Relaxed structures: Fm-3m ZrC(100) on P213 PdGa(100)

2 cells of ZrC(100) on 1 of PdGa(100), with [010] along [010]; the film is strained by +3.9% and +3.9% in the plane and −1.5% along its normal. The learned potential PET-MAD placed the film on the substrate, for up to three pairs of terminations. DFT then relaxed up to 6 Å on each side of the interface, with the rest of the substrate held and the rest of the film rigid, and the same atoms of each slab alone.

The interface (10 C, 10 Ga, 10 Pd and 10 Zr atoms), relaxed in r2SCAN+rVV10:
40
Lattice="4.8894 0 0 0 4.8894 0 0 0 35.84" pbc="T T F"
Ga 1.675 1.848 7.004
Pd 0.782 4.258 7.057
Ga 3.239 4.172 7.693
Pd 4.151 1.752 7.904
Pd 1.731 0.761 9.397
Ga 0.75 3.23 9.387
Ga 4.113 0.781 10.268
Pd 3.151 3.185 10.336
Pd 0.696 4.193 11.743
Ga 1.677 1.677 11.815
Ga 3.215 4.142 12.715
Pd 4.172 1.759 12.757
Pd 1.745 0.704 14.178
Ga 0.781 3.19 14.232
Ga 4.125 0.801 15.159
Pd 3.154 3.169 15.235
Pd 0.642 4.176 16.562
Ga 1.814 1.607 16.694
Pd 4.383 1.744 17.654
Ga 2.961 4.148 17.658
C 0.027 1.688 19.721
Zr 2.417 1.677 19.738
Zr 0.058 4.118 19.713
C 2.461 4.112 19.676
C 2.469 1.671 21.943
C 0.021 4.124 21.935
Zr 0.014 1.674 21.965
Zr 2.489 4.122 21.972
C 0.027 1.676 24.276
Zr 2.472 1.676 24.276
Zr 0.027 4.12 24.276
C 2.472 4.12 24.276
Zr 0.026 1.677 26.569
C 2.469 1.674 26.602
C 0.024 4.118 26.602
Zr 2.471 4.122 26.569
Zr 2.467 1.674 28.814
Zr 0.023 4.119 28.814
C 0.029 1.673 28.877
C 2.474 4.118 28.877

The slab of P213 PdGa(100) alone (10 Ga and 10 Pd atoms), relaxed in r2SCAN+rVV10:
20
Lattice="4.8894 0 0 0 4.8894 0 0 0 24" pbc="T T F"
Ga 1.675 1.848 6.752
Pd 0.782 4.258 6.805
Ga 3.239 4.172 7.442
Pd 4.151 1.752 7.653
Pd 1.731 0.761 9.145
Ga 0.75 3.23 9.136
Ga 4.113 0.781 10.016
Pd 3.151 3.185 10.085
Pd 0.696 4.193 11.491
Ga 1.677 1.677 11.563
Pd 4.18 1.75 12.5
Ga 3.19 4.139 12.452
Pd 1.738 0.732 13.955
Ga 0.742 3.226 13.998
Ga 4.147 0.792 14.862
Pd 3.116 3.187 14.9
Pd 0.719 4.204 16.384
Ga 1.603 1.735 16.588
Pd 4.073 1.812 17.208
Ga 3.18 4.304 17.224

The strained slab of Fm-3m ZrC(100) alone (10 C and 10 Zr atoms), relaxed in r2SCAN+rVV10:
20
Lattice="4.8894 0 0 0 4.8894 0 0 0 22.4" pbc="T T F"
C 0.047 1.666 6.619
C 2.492 4.111 6.619
Zr 2.49 1.666 6.664
Zr 0.045 4.111 6.664
Zr 0.045 1.667 8.891
C 2.49 1.666 8.865
C 0.045 4.111 8.865
Zr 2.49 4.111 8.891
C 0.045 1.667 11.201
Zr 2.49 1.667 11.201
Zr 0.045 4.111 11.201
C 2.49 4.111 11.201
Zr 0.044 1.668 13.493
C 2.487 1.665 13.526
C 0.042 4.109 13.526
Zr 2.489 4.113 13.493
Zr 2.486 1.665 15.739
Zr 0.041 4.11 15.739
C 0.048 1.665 15.802
C 2.492 4.109 15.802
